Relaxed structures from a DFT study of interstitial H at the C core of the Lomer edge dislocation in SiC (F-43m)

They can include metastable forms and reference structures, such as a clean host or a free molecule. Learned potentials proposed many of the starting structures, and made any amorphous part.

The defect in the dipole's cell (C280HSi280, charge +1), relaxed in r2SCAN:
561
Lattice="15.3561 -15.482 -1.5404 15.3562 15.482 1.5401 0 0 12.3218" pbc="T T T"
Si 15.328 -13.818 0.002
C 16.975 -12.724 0
C 13.928 -12.648 0.002
Si 15.75 -9.395 0.001
Si 18.829 -9.442 0
Si 12.742 -9.316 0.001
Si 9.73 -9.206 0
C 20.432 -8.352 0
C 14.279 -8.264 0
C 17.314 -8.304 0
C 8.187 -8.198 0
C 11.271 -8.21 0
Si 6.649 -5.162 0
Si 9.725 -5.162 0
Si 12.732 -5.073 0
Si 15.727 -4.99 0
Si 18.813 -4.954 0
Si 21.961 -4.884 0
Si 25.126 -4.884 0
C 8.187 -4.178 0
C 5.179 -4.06 0
C 11.195 -4.06 0
C 14.161 -3.907 0
C 17.21 -3.861 0
C 20.331 -3.794 0
C 26.756 -3.795 0
C 23.544 -3.694 0
Si 7.038 -1.04 0
Si 9.336 -1.04 0
Si 4.184 -0.678 0
Si 12.191 -0.678 0
Si 1.142 -0.584 0
Si 15.233 -0.584 0
Si 18.307 -0.524 0
Si 28.78 -0.524 0
Si 21.399 -0.432 0
Si 25.689 -0.432 0
C 15.072 -14.905 1.54
Si 14.082 -11.559 1.544
Si 17.128 -11.63 1.541
C 18.762 -10.56 1.541
C 15.669 -10.488 1.541
C 12.685 -10.369 1.544
Si 8.187 -7.183 1.54
Si 11.272 -7.187 1.54
Si 14.287 -7.195 1.541
Si 17.323 -7.194 1.541
Si 20.433 -7.205 1.541
Si 23.543 -7.208 1.54
C 6.641 -6.178 1.54
C 9.734 -6.178 1.54
C 12.777 -6.12 1.54
C 15.787 -6.082 1.541
C 18.865 -6.076 1.541
C 21.987 -6.034 1.54
Si 8.187 -3.175 1.54
Si 5.252 -3.017 1.54
Si 11.122 -3.017 1.54
Si 14.034 -2.823 1.541
Si 17.084 -2.762 1.542
Si 20.235 -2.682 1.546
Si 26.852 -2.682 1.546
Si 23.544 -2.545 1.534
C 6.772 -2.049 1.54
C 9.603 -2.049 1.54
C 3.933 -1.758 1.54
C 12.442 -1.758 1.54
C 15.457 -1.67 1.54
C 18.546 -1.612 1.54
C 28.541 -1.612 1.54
C 21.744 -1.482 1.541
C 25.343 -1.483 1.541
Si 6.238 1.435 1.54
Si 10.137 1.435 1.541
Si 3.055 1.598 1.541
Si 13.32 1.598 1.541
Si 16.403 1.664 1.543
C 8.187 2.409 1.54
C 4.782 2.656 1.54
C 11.592 2.656 1.54
C 14.756 2.758 1.541
C 17.803 2.834 1.542
C 20.679 3.062 1.55
C 26.409 3.062 1.55
C 23.544 3.305 1.531
Si 6.622 5.945 1.54
Si 9.752 5.945 1.54
Si 12.902 6.039 1.541
Si 15.981 6.086 1.541
Si 18.989 6.166 1.542
Si 22.001 6.276 1.54
C 8.187 7.112 1.54
C 11.299 7.13 1.54
C 14.416 7.177 1.54
C 17.452 7.218 1.54
C 20.46 7.272 1.54
Si 18.998 10.409 1.54
Si 12.919 10.528 1.54
Si 16.004 10.491 1.54
C 14.521 11.621 1.54
C 17.57 11.575 1.54
Si 19.413 1.768 1.551
Si 27.674 1.768 1.551
Si 22.222 2.107 1.589
Si 24.865 2.107 1.589
Si 15.319 -13.819 3.081
C 13.919 -12.652 3.081
C 16.971 -12.725 3.081
Si 15.75 -9.395 3.082
Si 18.829 -9.442 3.081
Si 12.742 -9.315 3.083
Si 9.729 -9.207 3.081
C 20.432 -8.352 3.081
C 14.279 -8.263 3.082
C 17.314 -8.304 3.081
C 8.187 -8.197 3.08
C 11.27 -8.209 3.08
Si 6.649 -5.162 3.081
Si 9.725 -5.162 3.081
Si 12.733 -5.072 3.081
Si 15.728 -4.99 3.081
Si 18.814 -4.953 3.082
Si 21.963 -4.881 3.08
Si 25.124 -4.881 3.08
C 8.187 -4.178 3.081
C 5.179 -4.06 3.081
C 11.196 -4.06 3.081
C 14.162 -3.907 3.081
C 17.211 -3.861 3.081
C 20.333 -3.794 3.084
C 26.754 -3.794 3.084
C 23.544 -3.687 3.078
Si 7.038 -1.04 3.081
Si 9.336 -1.04 3.081
Si 4.18 -0.677 3.081
Si 12.194 -0.677 3.081
Si 1.132 -0.583 3.081
Si 15.243 -0.583 3.081
Si 18.344 -0.515 3.082
Si 28.743 -0.515 3.082
Si 21.534 -0.366 3.084
Si 25.553 -0.365 3.084
C 5.898 0.377 3.08
C 10.476 0.377 3.081
C 2.802 0.515 3.081
C 13.573 0.515 3.08
C 16.659 0.577 3.08
C 19.754 0.674 3.08
C 27.333 0.675 3.08
C 22.725 1.061 3.081
C 24.362 1.061 3.081
Si 8.187 3.577 3.081
Si 4.91 3.762 3.081
Si 11.465 3.761 3.081
Si 14.603 3.851 3.082
Si 17.649 3.922 3.084
Si 20.597 4.111 3.091
Si 26.491 4.112 3.091
Si 23.544 4.287 3.083
C 6.597 4.784 3.081
C 9.778 4.784 3.081
C 12.969 4.922 3.081
C 16.062 4.994 3.081
C 19.046 5.113 3.084
C 22.013 5.265 3.079
C 25.074 5.265 3.079
Si 11.298 8.277 3.081
Si 14.408 8.288 3.081
Si 17.444 8.287 3.081
Si 20.459 8.295 3.081
C 9.744 9.448 3.081
C 12.866 9.406 3.081
C 15.944 9.399 3.081
C 18.954 9.362 3.081
Si 14.647 12.719 3.082
Si 17.696 12.659 3.081
C 16.273 13.812 3.081
C 15.07 -14.906 4.621
Si 14.078 -11.562 4.621
Si 17.126 -11.631 4.621
C 18.761 -10.56 4.621
C 15.666 -10.489 4.621
C 12.679 -10.374 4.621
Si 8.187 -7.183 4.621
Si 11.272 -7.187 4.621
Si 14.288 -7.194 4.621
Si 17.324 -7.193 4.621
Si 20.434 -7.204 4.621
Si 23.543 -7.207 4.621
C 6.641 -6.178 4.621
C 9.734 -6.178 4.621
C 12.777 -6.119 4.621
C 15.788 -6.081 4.621
C 18.866 -6.075 4.622
C 21.988 -6.033 4.621
Si 8.187 -3.174 4.621
Si 5.252 -3.017 4.621
Si 11.123 -3.017 4.621
Si 14.037 -2.822 4.621
Si 17.091 -2.759 4.621
Si 20.249 -2.668 4.622
Si 26.838 -2.668 4.622
Si 23.544 -2.535 4.62
C 6.771 -2.049 4.621
C 9.603 -2.049 4.621
C 3.931 -1.759 4.621
C 12.444 -1.758 4.621
C 15.461 -1.67 4.621
C 18.555 -1.611 4.62
C 28.532 -1.611 4.62
C 21.766 -1.479 4.619
C 25.321 -1.479 4.619
Si 6.236 1.435 4.621
Si 10.139 1.435 4.621
Si 3.051 1.598 4.621
Si 13.323 1.598 4.621
Si 16.411 1.663 4.622
Si 19.432 1.76 4.623
Si 27.656 1.76 4.623
Si 22.252 2.085 4.627
Si 24.835 2.085 4.627
C 8.187 2.409 4.621
C 4.781 2.656 4.621
C 11.593 2.656 4.621
C 14.76 2.757 4.621
C 17.812 2.83 4.621
C 20.699 3.047 4.621
C 26.388 3.047 4.621
C 23.544 3.318 4.62
Si 6.622 5.946 4.621
Si 9.752 5.945 4.621
Si 12.902 6.04 4.621
Si 15.981 6.086 4.622
Si 18.989 6.167 4.623
Si 22.002 6.275 4.621
C 8.187 7.113 4.621
C 11.299 7.13 4.621
C 14.416 7.178 4.621
C 17.452 7.219 4.622
C 20.461 7.272 4.62
Si 18.998 10.409 4.621
Si 12.917 10.529 4.623
Si 16.003 10.492 4.621
C 14.52 11.621 4.622
C 17.569 11.575 4.621
Si 15.319 -13.819 6.16
C 13.919 -12.652 6.161
C 16.971 -12.725 6.161
Si 15.75 -9.395 6.16
Si 18.829 -9.442 6.161
Si 12.742 -9.315 6.158
Si 9.729 -9.207 6.16
C 20.433 -8.351 6.161
C 14.279 -8.263 6.16
C 17.314 -8.304 6.161
C 8.187 -8.197 6.161
C 11.27 -8.21 6.161
Si 6.649 -5.162 6.161
Si 9.725 -5.162 6.161
Si 12.733 -5.072 6.161
Si 15.729 -4.988 6.161
Si 18.817 -4.949 6.161
Si 21.964 -4.878 6.161
Si 25.123 -4.878 6.161
C 8.187 -4.178 6.161
C 5.179 -4.06 6.161
C 11.196 -4.059 6.161
C 14.163 -3.907 6.161
C 17.213 -3.859 6.161
C 20.337 -3.79 6.161
C 26.751 -3.79 6.161
C 23.544 -3.688 6.161
Si 7.038 -1.04 6.161
Si 9.337 -1.039 6.161
Si 4.179 -0.677 6.161
Si 12.195 -0.677 6.161
Si 1.13 -0.583 6.161
Si 15.245 -0.583 6.161
Si 18.348 -0.515 6.161
Si 28.739 -0.515 6.161
Si 21.544 -0.366 6.161
Si 25.544 -0.366 6.161
C 5.898 0.377 6.161
C 10.477 0.377 6.161
C 2.8 0.515 6.161
C 13.574 0.515 6.161
C 16.661 0.576 6.161
C 19.758 0.673 6.161
C 27.33 0.673 6.161
C 22.725 1.064 6.161
C 24.362 1.064 6.161
Si 8.187 3.577 6.161
Si 4.909 3.761 6.161
Si 11.466 3.761 6.161
Si 14.605 3.851 6.161
Si 17.653 3.919 6.161
Si 20.606 4.102 6.161
Si 26.482 4.102 6.161
Si 23.544 4.288 6.161
C 6.597 4.784 6.161
C 9.778 4.784 6.161
C 12.969 4.922 6.161
C 16.065 4.993 6.161
C 19.052 5.108 6.161
C 22.013 5.266 6.161
C 25.074 5.267 6.161
Si 11.297 8.278 6.161
Si 14.407 8.289 6.162
Si 17.443 8.288 6.161
Si 20.459 8.295 6.161
C 9.743 9.449 6.161
C 12.865 9.407 6.162
C 15.943 9.4 6.161
C 18.954 9.362 6.161
Si 14.64 12.723 6.161
Si 17.693 12.66 6.161
C 16.269 13.812 6.161
C 15.072 -14.905 7.701
Si 14.082 -11.559 7.698
Si 17.128 -11.63 7.7
C 18.762 -10.56 7.701
C 15.669 -10.488 7.7
C 12.685 -10.369 7.698
Si 8.187 -7.183 7.701
Si 11.272 -7.186 7.701
Si 14.287 -7.195 7.7
Si 17.324 -7.193 7.7
Si 20.434 -7.204 7.701
Si 23.543 -7.207 7.701
C 6.641 -6.178 7.701
C 9.734 -6.178 7.701
C 12.777 -6.119 7.701
C 15.787 -6.082 7.701
C 18.865 -6.075 7.7
C 21.988 -6.033 7.701
Si 8.187 -3.174 7.701
Si 5.251 -3.017 7.701
Si 11.123 -3.017 7.701
Si 14.037 -2.822 7.701
Si 17.091 -2.759 7.701
Si 20.249 -2.668 7.7
Si 26.838 -2.668 7.7
Si 23.544 -2.535 7.701
C 6.771 -2.049 7.701
C 9.603 -2.049 7.701
C 3.931 -1.758 7.701
C 12.444 -1.758 7.701
C 15.461 -1.67 7.701
C 18.555 -1.611 7.702
C 28.532 -1.611 7.701
C 21.766 -1.479 7.702
C 25.321 -1.479 7.702
Si 6.236 1.435 7.701
Si 10.139 1.435 7.701
Si 3.051 1.598 7.701
Si 13.323 1.598 7.701
Si 16.411 1.663 7.7
Si 19.432 1.76 7.699
Si 27.656 1.76 7.698
Si 22.252 2.085 7.695
Si 24.835 2.085 7.695
C 8.187 2.409 7.701
C 4.781 2.656 7.701
C 11.593 2.656 7.701
C 14.76 2.757 7.701
C 17.812 2.83 7.701
C 20.699 3.047 7.7
C 26.388 3.047 7.7
C 23.544 3.318 7.702
Si 6.622 5.946 7.701
Si 9.752 5.946 7.701
Si 12.902 6.04 7.701
Si 15.981 6.086 7.7
Si 18.989 6.167 7.699
Si 22.002 6.275 7.701
C 8.187 7.113 7.701
C 11.298 7.131 7.701
C 14.416 7.177 7.701
C 17.452 7.219 7.7
C 20.461 7.272 7.701
Si 18.998 10.41 7.701
Si 12.914 10.533 7.701
Si 16.001 10.493 7.701
C 14.518 11.623 7.701
C 17.568 11.575 7.701
Si 15.328 -13.818 9.239
C 16.975 -12.724 9.241
C 13.928 -12.648 9.24
Si 15.75 -9.395 9.241
Si 18.829 -9.442 9.241
Si 12.742 -9.316 9.24
Si 9.73 -9.206 9.241
C 20.432 -8.352 9.241
C 14.279 -8.264 9.241
C 17.315 -8.304 9.241
C 8.187 -8.198 9.242
C 11.271 -8.21 9.242
Si 6.649 -5.162 9.241
Si 9.725 -5.162 9.241
Si 12.733 -5.072 9.241
Si 15.728 -4.99 9.241
Si 18.814 -4.953 9.239
Si 21.963 -4.881 9.241
Si 25.124 -4.881 9.241
C 8.187 -4.178 9.241
C 5.179 -4.06 9.241
C 11.196 -4.06 9.241
C 14.162 -3.907 9.241
C 17.211 -3.861 9.24
C 20.333 -3.794 9.238
C 26.754 -3.794 9.238
C 23.544 -3.687 9.243
Si 7.038 -1.04 9.241
Si 9.337 -1.04 9.241
Si 4.18 -0.677 9.241
Si 12.194 -0.677 9.241
Si 1.132 -0.583 9.241
Si 15.243 -0.583 9.241
Si 18.344 -0.516 9.24
Si 28.743 -0.515 9.24
Si 21.534 -0.366 9.238
Si 25.553 -0.365 9.238
C 5.898 0.377 9.241
C 10.476 0.377 9.242
C 2.802 0.515 9.242
C 13.573 0.515 9.241
C 16.659 0.577 9.242
C 19.754 0.674 9.242
C 27.333 0.675 9.242
C 22.725 1.061 9.24
C 24.362 1.061 9.241
Si 8.187 3.577 9.241
Si 4.91 3.762 9.241
Si 11.465 3.761 9.241
Si 14.603 3.851 9.24
Si 17.649 3.922 9.238
Si 20.596 4.111 9.231
Si 26.491 4.111 9.231
Si 23.544 4.287 9.239
C 6.597 4.784 9.241
C 9.778 4.784 9.241
C 12.968 4.922 9.241
C 16.062 4.994 9.241
C 19.046 5.113 9.238
C 22.013 5.265 9.243
C 25.074 5.265 9.243
Si 11.297 8.278 9.241
Si 14.407 8.288 9.241
Si 17.443 8.287 9.241
Si 20.459 8.295 9.241
C 9.743 9.449 9.241
C 12.866 9.406 9.24
C 15.944 9.4 9.241
C 18.954 9.362 9.241
Si 14.64 12.723 9.241
Si 17.693 12.66 9.241
C 16.269 13.812 9.241
Si 22.222 2.107 10.733
Si 24.865 2.107 10.733
C 15.086 -14.903 10.782
Si 14.083 -11.559 10.782
Si 17.129 -11.63 10.782
C 18.762 -10.56 10.781
C 15.669 -10.488 10.782
C 12.684 -10.372 10.782
Si 8.187 -7.182 10.782
Si 11.272 -7.186 10.782
Si 14.287 -7.195 10.781
Si 17.323 -7.194 10.781
Si 20.433 -7.205 10.781
Si 23.543 -7.208 10.781
C 6.641 -6.178 10.782
C 9.734 -6.178 10.782
C 12.777 -6.119 10.781
C 15.787 -6.082 10.781
C 18.865 -6.076 10.781
C 21.987 -6.034 10.781
Si 8.187 -3.174 10.782
Si 5.252 -3.017 10.782
Si 11.122 -3.017 10.782
Si 14.035 -2.823 10.781
Si 17.084 -2.763 10.78
Si 20.235 -2.682 10.775
Si 26.852 -2.682 10.775
Si 23.544 -2.545 10.787
C 6.772 -2.049 10.782
C 9.603 -2.049 10.782
C 3.932 -1.758 10.782
C 12.442 -1.758 10.782
C 15.457 -1.67 10.782
C 18.546 -1.612 10.782
C 28.541 -1.612 10.782
C 21.744 -1.482 10.781
C 25.343 -1.483 10.781
Si 6.238 1.435 10.781
Si 10.137 1.435 10.781
Si 3.055 1.598 10.781
Si 13.32 1.598 10.781
Si 16.403 1.664 10.779
Si 19.413 1.768 10.771
Si 27.674 1.768 10.771
C 8.187 2.409 10.782
C 4.782 2.656 10.782
C 11.592 2.656 10.782
C 14.756 2.758 10.781
C 17.803 2.834 10.78
C 20.679 3.062 10.772
C 26.409 3.062 10.772
C 23.544 3.305 10.791
Si 6.622 5.946 10.781
Si 9.752 5.945 10.781
Si 12.902 6.04 10.781
Si 15.98 6.086 10.781
Si 18.989 6.166 10.78
Si 22.001 6.276 10.781
C 8.187 7.113 10.782
C 11.298 7.13 10.781
C 14.416 7.177 10.781
C 17.452 7.218 10.781
C 20.46 7.272 10.782
Si 18.998 10.41 10.781
Si 12.917 10.529 10.78
Si 16.003 10.492 10.781
C 14.52 11.621 10.781
C 17.569 11.575 10.781
C 5.9 0.377 12.322
C 10.475 0.377 12.322
C 2.806 0.516 12.322
C 13.569 0.516 12.322
C 16.645 0.579 12.322
H 23.544 0.585 12.322
C 19.7 0.685 12.322
C 27.387 0.685 12.322
C 22.383 1.114 12.322
C 24.705 1.114 12.322
Si 8.187 3.577 12.322
Si 4.91 3.762 12.322
Si 11.465 3.761 12.322
Si 14.602 3.852 12.322
Si 17.648 3.922 12.322
Si 20.599 4.109 12.322
Si 26.488 4.109 12.322
Si 23.544 4.288 12.322
C 6.597 4.784 12.322
C 9.778 4.784 12.322
C 12.968 4.922 12.322
C 16.062 4.994 12.322
C 19.047 5.11 12.322
C 22.013 5.264 12.322
C 25.074 5.265 12.322
Si 11.298 8.277 12.322
Si 14.408 8.288 12.322
Si 17.444 8.287 12.322
Si 20.459 8.296 12.322
C 9.744 9.448 12.322
C 12.866 9.406 12.321
C 15.944 9.399 12.322
C 18.954 9.362 12.322
Si 14.647 12.719 12.321
Si 17.696 12.659 12.321
C 16.273 13.812 12.322
